Relaxed structures from a DFT study of Ta(CH3C(CH2)CH3)Br4 adsorbed on Al-terminated Al3Ta(110)

They can include metastable forms and reference structures, such as a clean host or a free molecule. Learned potentials proposed many of the starting structures, and made any amorphous part.

A slab (Al66Br4C4H8Ta19), relaxed in rev-vdW-DF2 with the first 48 atoms held:
101
Lattice="10.8783 0 0 -2.7196 12.8247 0 0 0 27.5" pbc="T T F"
Al 1.36 2.138 6
Al 4.079 2.138 6
Al 6.799 2.138 6
Al 9.518 2.138 6
Al -1.36 6.412 6
Al 1.36 6.412 6
Al 4.079 6.412 6
Al 6.799 6.412 6
Al -1.36 10.687 6
Al 1.36 10.687 6
Al 4.079 10.687 6
Al 6.799 10.687 6
Al 0 0 7.36
Ta 2.72 0 7.36
Al 5.439 0 7.36
Ta 8.159 0 7.36
Ta 0 4.275 7.36
Al 2.72 4.275 7.36
Ta 5.439 4.275 7.36
Al 8.159 4.275 7.36
Al 0 8.55 7.36
Ta 2.72 8.55 7.36
Al 5.439 8.55 7.36
Ta 8.159 8.55 7.36
Al 1.36 2.138 8.72
Al 4.079 2.138 8.72
Al 6.799 2.138 8.72
Al 9.518 2.138 8.72
Al -1.36 6.412 8.72
Al 1.36 6.412 8.72
Al 4.079 6.412 8.72
Al 6.799 6.412 8.72
Al -1.36 10.687 8.72
Al 1.36 10.687 8.72
Al 4.079 10.687 8.72
Al 6.799 10.687 8.72
Ta 0 0 10.079
Al 2.72 0 10.079
Ta 5.439 0 10.079
Al 8.159 0 10.079
Al 0 4.275 10.079
Ta 2.72 4.275 10.079
Al 5.439 4.275 10.079
Ta 8.159 4.275 10.079
Ta 0 8.55 10.079
Al 2.72 8.55 10.079
Ta 5.439 8.55 10.079
Al 8.159 8.55 10.079
Al 1.357 2.143 11.414
Al 4.076 2.135 11.398
Al 6.8 2.132 11.395
Al 9.52 2.141 11.434
Al -1.357 6.407 11.414
Al 1.359 6.408 11.432
Al 4.078 6.417 11.395
Al 6.802 6.414 11.398
Al -1.36 10.687 11.419
Al 1.358 10.68 11.415
Al 4.079 10.687 11.414
Al 6.801 10.694 11.415
Ta 2.719 0.009 12.793
Ta 8.152 0.014 12.782
Ta 0.001 4.274 12.783
Ta 5.44 4.275 12.776
Ta 2.726 8.535 12.782
Ta 8.159 8.541 12.793
Al -0.005 0.036 13.047
Al 2.717 4.288 12.991
Al 8.163 4.26 12.992
Al 0.005 8.515 13.047
Al 5.443 8.568 12.992
Al 2.716 12.806 12.991
Al 4.091 2.135 14.018
Al 6.782 2.124 14.017
Al 4.098 6.425 14.017
Al 6.789 6.413 14.019
Al 1.368 2.178 14.087
Al 9.511 6.37 14.085
Al -1.36 10.688 14.055
Al 1.36 10.681 14.054
Al 4.08 10.687 14.052
Al 6.799 10.695 14.054
Al 9.512 2.165 14.161
Al 1.366 6.384 14.152
Br 9.207 2.276 16.688
Br 1.685 6.271 16.694
Br 1.87 2.588 16.8
Br 8.985 5.925 16.818
Ta 0.012 4.285 17.163
C -0.493 3.728 19.186
C 0.503 4.793 19.252
H 2.666 5.123 19.342
H -0.2 2.704 19.449
H 0.702 6.968 19.413
H 2.19 3.414 19.502
H 9.349 3.947 19.474
H -0.979 6.389 19.498
C 1.9 4.444 19.749
C 0.057 6.152 19.775
H 1.923 4.542 20.85
H 0.116 6.147 20.879

A slab (Al66Br4C4H8Ta19), relaxed in rev-vdW-DF2 with the first 48 atoms held:
101
Lattice="10.8783 0 0 -2.7196 12.8247 0 0 0 27.5" pbc="T T F"
Al 1.36 2.138 6
Al 4.079 2.138 6
Al 6.799 2.138 6
Al 9.518 2.138 6
Al -1.36 6.412 6
Al 1.36 6.412 6
Al 4.079 6.412 6
Al 6.799 6.412 6
Al -1.36 10.687 6
Al 1.36 10.687 6
Al 4.079 10.687 6
Al 6.799 10.687 6
Al 0 0 7.36
Ta 2.72 0 7.36
Al 5.439 0 7.36
Ta 8.159 0 7.36
Ta 0 4.275 7.36
Al 2.72 4.275 7.36
Ta 5.439 4.275 7.36
Al 8.159 4.275 7.36
Al 0 8.55 7.36
Ta 2.72 8.55 7.36
Al 5.439 8.55 7.36
Ta 8.159 8.55 7.36
Al 1.36 2.138 8.72
Al 4.079 2.138 8.72
Al 6.799 2.138 8.72
Al 9.518 2.138 8.72
Al -1.36 6.412 8.72
Al 1.36 6.412 8.72
Al 4.079 6.412 8.72
Al 6.799 6.412 8.72
Al -1.36 10.687 8.72
Al 1.36 10.687 8.72
Al 4.079 10.687 8.72
Al 6.799 10.687 8.72
Ta 0 0 10.079
Al 2.72 0 10.079
Ta 5.439 0 10.079
Al 8.159 0 10.079
Al 0 4.275 10.079
Ta 2.72 4.275 10.079
Al 5.439 4.275 10.079
Ta 8.159 4.275 10.079
Ta 0 8.55 10.079
Al 2.72 8.55 10.079
Ta 5.439 8.55 10.079
Al 8.159 8.55 10.079
Al 1.361 2.143 11.416
Al 4.079 2.138 11.419
Al 6.798 2.132 11.416
Al 9.519 2.137 11.414
Al -1.357 6.41 11.397
Al 1.363 6.418 11.415
Al 4.078 6.415 11.433
Al 6.797 6.408 11.396
Al -1.357 10.692 11.397
Al 1.361 10.684 11.431
Al 4.077 10.682 11.414
Al 6.796 10.69 11.397
Ta -0.001 4.289 12.788
Ta 5.446 4.284 12.787
Ta 2.719 8.55 12.782
Ta 8.159 8.55 12.776
Ta -0.006 12.816 12.787
Ta 5.441 12.811 12.789
Al -0.002 0.018 12.99
Al 2.726 4.31 13.05
Al 8.161 4.257 12.99
Al 5.435 8.532 12.991
Al 0.004 8.565 12.992
Al 2.714 12.792 13.048
Al 6.816 6.399 14.019
Al 9.509 6.411 14.018
Al -1.377 10.7 14.018
Al 6.809 10.688 14.018
Al 1.367 2.139 14.053
Al 4.08 2.138 14.056
Al 6.793 2.137 14.054
Al 9.519 2.138 14.054
Al 1.352 6.454 14.085
Al 4.089 10.645 14.083
Al 4.084 6.44 14.163
Al 1.357 10.66 14.154
Br 4.397 6.558 16.691
Br 1.045 10.556 16.699
Br 0.858 6.879 16.809
Br 4.622 10.204 16.818
Ta 2.717 8.57 17.175
C 3.226 8.013 19.197
C 2.24 9.087 19.263
H 0.081 9.44 19.367
H 2.06 11.264 19.415
H 2.926 6.992 19.465
H 0.539 7.726 19.512
H 4.267 8.224 19.476
H 3.736 10.672 19.506
C 0.842 8.75 19.765
C 2.697 10.445 19.781
H 0.825 8.841 20.867
H 2.635 10.444 20.885

A slab (Al66Br4C4H8Ta19, net moment 0.8 μB), relaxed in rev-vdW-DF2 with the first 48 atoms held:
101
Lattice="10.8783 0 0 -2.7196 12.8247 0 0 0 27.5" pbc="T T F"
Al 1.36 2.138 6
Al 4.079 2.138 6
Al 6.799 2.138 6
Al 9.518 2.138 6
Al -1.36 6.412 6
Al 1.36 6.412 6
Al 4.079 6.412 6
Al 6.799 6.412 6
Al -1.36 10.687 6
Al 1.36 10.687 6
Al 4.079 10.687 6
Al 6.799 10.687 6
Al 0 0 7.36
Ta 2.72 0 7.36
Al 5.439 0 7.36
Ta 8.159 0 7.36
Ta 0 4.275 7.36
Al 2.72 4.275 7.36
Ta 5.439 4.275 7.36
Al 8.159 4.275 7.36
Al 0 8.55 7.36
Ta 2.72 8.55 7.36
Al 5.439 8.55 7.36
Ta 8.159 8.55 7.36
Al 1.36 2.138 8.72
Al 4.079 2.138 8.72
Al 6.799 2.138 8.72
Al 9.518 2.138 8.72
Al -1.36 6.412 8.72
Al 1.36 6.412 8.72
Al 4.079 6.412 8.72
Al 6.799 6.412 8.72
Al -1.36 10.687 8.72
Al 1.36 10.687 8.72
Al 4.079 10.687 8.72
Al 6.799 10.687 8.72
Ta 0 0 10.079
Al 2.72 0 10.079
Ta 5.439 0 10.079
Al 8.159 0 10.079
Al 0 4.275 10.079
Ta 2.72 4.275 10.079
Al 5.439 4.275 10.079
Ta 8.159 4.275 10.079
Ta 0 8.55 10.079
Al 2.72 8.55 10.079
Ta 5.439 8.55 10.079
Al 8.159 8.55 10.079
Al 1.359 2.136 11.382
Al 6.799 2.131 11.423
Al 9.515 2.133 11.417
Al -1.358 6.411 11.413
Al 1.362 6.411 11.41
Al 4.08 6.412 11.412
Al 6.801 6.412 11.417
Al -1.365 10.682 11.394
Al 1.356 10.687 11.383
Al 4.074 10.702 11.41
Al 6.797 10.694 11.434
Al 4.082 2.14 11.465
Ta 5.455 4.273 12.747
Ta 0.01 4.263 12.761
Ta 2.713 8.569 12.76
Ta 8.169 8.557 12.78
Ta -0.017 12.815 12.754
Ta 8.143 0.013 12.896
Al 5.399 0.039 12.973
Al 2.741 4.266 13.008
Al 8.168 4.26 13.003
Al 0.002 8.521 12.987
Al 5.448 8.572 13.037
Al 8.159 12.814 12.964
Al 1.377 2.13 13.989
Al 1.373 6.409 14.043
Al 4.09 6.413 14.046
Al -1.34 10.677 14.013
Al 1.323 10.677 14.006
Al 9.565 2.155 14.116
Al -1.354 6.405 14.056
Al 6.796 6.406 14.053
Al 4.054 10.661 14.086
Al 6.748 2.187 14.163
Al 6.832 10.695 14.155
Al 4.031 2.168 14.255
Ta 7.827 0.222 15.867
C 6.261 2.007 16.197
C 4.708 2.099 16.199
H 6.682 3.027 16.334
H 1.443 12.793 16.342
H 4.745 4.284 16.43
Br 3.517 10.987 16.46
Br 7.096 11.194 16.517
Br 9.605 2.102 16.558
C 4.043 0.911 16.895
C 4.298 3.397 16.908
H 3.203 3.528 16.907
H 2.959 1.086 16.994
H 6.588 1.535 17.163
H 4.455 0.76 17.911
H 4.63 3.383 17.964
Br 7.848 0.118 18.587

A slab (Al66Br4C4H8Ta19), relaxed in rev-vdW-DF2 with the first 48 atoms held:
101
Lattice="10.8783 0 0 -2.7196 12.8247 0 0 0 27.5" pbc="T T F"
Al 1.36 2.138 6
Al 4.079 2.138 6
Al 6.799 2.138 6
Al 9.518 2.138 6
Al -1.36 6.412 6
Al 1.36 6.412 6
Al 4.079 6.412 6
Al 6.799 6.412 6
Al -1.36 10.687 6
Al 1.36 10.687 6
Al 4.079 10.687 6
Al 6.799 10.687 6
Al 0 0 7.36
Ta 2.72 0 7.36
Al 5.439 0 7.36
Ta 8.159 0 7.36
Ta 0 4.275 7.36
Al 2.72 4.275 7.36
Ta 5.439 4.275 7.36
Al 8.159 4.275 7.36
Al 0 8.55 7.36
Ta 2.72 8.55 7.36
Al 5.439 8.55 7.36
Ta 8.159 8.55 7.36
Al 1.36 2.138 8.72
Al 4.079 2.138 8.72
Al 6.799 2.138 8.72
Al 9.518 2.138 8.72
Al -1.36 6.412 8.72
Al 1.36 6.412 8.72
Al 4.079 6.412 8.72
Al 6.799 6.412 8.72
Al -1.36 10.687 8.72
Al 1.36 10.687 8.72
Al 4.079 10.687 8.72
Al 6.799 10.687 8.72
Ta 0 0 10.079
Al 2.72 0 10.079
Ta 5.439 0 10.079
Al 8.159 0 10.079
Al 0 4.275 10.079
Ta 2.72 4.275 10.079
Al 5.439 4.275 10.079
Ta 8.159 4.275 10.079
Ta 0 8.55 10.079
Al 2.72 8.55 10.079
Ta 5.439 8.55 10.079
Al 8.159 8.55 10.079
Al 1.361 2.143 11.411
Al 4.079 2.136 11.413
Al 6.8 2.136 11.412
Al 9.517 2.138 11.418
Al -1.36 6.412 11.396
Al 1.358 6.411 11.442
Al 4.079 6.413 11.414
Al 6.801 6.413 11.444
Al -1.359 10.687 11.418
Al 1.359 10.689 11.413
Al 4.08 10.688 11.413
Al 6.797 10.681 11.411
Ta 5.438 4.27 12.741
Ta 2.72 8.558 12.743
Ta 2.718 0.009 12.8
Ta -0.008 4.286 12.787
Ta 8.166 8.54 12.787
Ta 5.44 12.817 12.8
Al -0.001 0 13.005
Al 5.439 0.001 13.014
Al 2.715 4.31 13
Al 8.142 4.294 13.008
Al 0.016 8.532 13.007
Al 5.443 8.508 13.005
Al 4.077 6.407 14.045
Al 9.514 6.413 14.014
Al 1.358 2.154 14.053
Al 4.088 2.176 14.055
Al 6.795 2.153 14.053
Al 9.516 2.15 14.056
Al -1.359 10.675 14.056
Al 1.362 10.675 14.053
Al 4.072 10.652 14.055
Al 6.799 10.671 14.053
Al 1.376 6.436 14.222
Al 6.78 6.387 14.23
Br 6.666 6.174 16.74
Br 1.353 6.691 16.753
Br 3.738 3.967 16.863
Br 4.314 8.877 16.882
Ta 3.983 6.426 17.221
C 4.75 6.318 19.245
C 3.302 6.5 19.329
H 1.429 5.373 19.45
H 5.178 5.345 19.513
H 5.409 7.153 19.514
H 1.765 8.053 19.461
H 2.89 4.362 19.57
H 3.429 8.671 19.599
C 2.46 5.336 19.835
C 2.771 7.829 19.849
H 2.4 5.394 20.938
H 2.692 7.774 20.951

A slab (Al66Br4C4H8Ta19), relaxed in rev-vdW-DF2 with the first 48 atoms held:
101
Lattice="10.8783 0 0 -2.7196 12.8247 0 0 0 27.5" pbc="T T F"
Al 1.36 2.138 6
Al 4.079 2.138 6
Al 6.799 2.138 6
Al 9.518 2.138 6
Al -1.36 6.412 6
Al 1.36 6.412 6
Al 4.079 6.412 6
Al 6.799 6.412 6
Al -1.36 10.687 6
Al 1.36 10.687 6
Al 4.079 10.687 6
Al 6.799 10.687 6
Al 0 0 7.36
Ta 2.72 0 7.36
Al 5.439 0 7.36
Ta 8.159 0 7.36
Ta 0 4.275 7.36
Al 2.72 4.275 7.36
Ta 5.439 4.275 7.36
Al 8.159 4.275 7.36
Al 0 8.55 7.36
Ta 2.72 8.55 7.36
Al 5.439 8.55 7.36
Ta 8.159 8.55 7.36
Al 1.36 2.138 8.72
Al 4.079 2.138 8.72
Al 6.799 2.138 8.72
Al 9.518 2.138 8.72
Al -1.36 6.412 8.72
Al 1.36 6.412 8.72
Al 4.079 6.412 8.72
Al 6.799 6.412 8.72
Al -1.36 10.687 8.72
Al 1.36 10.687 8.72
Al 4.079 10.687 8.72
Al 6.799 10.687 8.72
Ta 0 0 10.079
Al 2.72 0 10.079
Ta 5.439 0 10.079
Al 8.159 0 10.079
Al 0 4.275 10.079
Ta 2.72 4.275 10.079
Al 5.439 4.275 10.079
Ta 8.159 4.275 10.079
Ta 0 8.55 10.079
Al 2.72 8.55 10.079
Ta 5.439 8.55 10.079
Al 8.159 8.55 10.079
Al 1.361 2.136 11.412
Al 4.078 2.138 11.417
Al 6.8 2.143 11.411
Al 9.518 2.136 11.413
Al -1.361 6.412 11.414
Al 1.362 6.413 11.443
Al 4.08 6.412 11.396
Al 6.797 6.411 11.442
Al -1.359 10.688 11.414
Al 1.358 10.681 11.412
Al 4.08 10.687 11.418
Al 6.798 10.689 11.413
Ta -0.001 4.269 12.739
Ta 8.159 8.557 12.744
Ta 8.157 0.009 12.801
Ta 5.432 4.286 12.787
Ta 2.727 8.539 12.787
Ta 0.001 12.818 12.799
Al 0 0.002 13.013
Al 5.439 -0.001 13.005
Al 2.703 4.294 13.006
Al 8.155 4.309 12.998
Al 0.004 8.508 13.007
Al 5.455 8.532 13.009
Al 4.076 6.412 14.014
Al 9.516 6.407 14.044
Al 1.357 2.154 14.052
Al 4.078 2.151 14.056
Al 6.798 2.153 14.053
Al 9.527 2.178 14.056
Al -1.367 10.653 14.054
Al 1.36 10.671 14.053
Al 4.08 10.675 14.056
Al 6.801 10.675 14.054
Al 1.342 6.385 14.228
Al 6.815 6.433 14.222
Br 1.232 6.14 16.736
Br 9.182 3.922 16.847
Br 6.797 6.649 16.756
Br -1.128 8.832 16.9
Ta 9.428 6.381 17.222
C -0.681 6.242 19.243
C 8.748 6.422 19.331
H 6.876 5.293 19.441
H -0.251 5.266 19.496
H -0.024 7.074 19.524
H 7.21 7.971 19.484
H 8.337 4.282 19.551
H 8.873 8.59 19.622
C 7.907 5.253 19.826
C 8.218 7.745 19.867
H 7.848 5.3 20.929
H 8.144 7.68 20.968
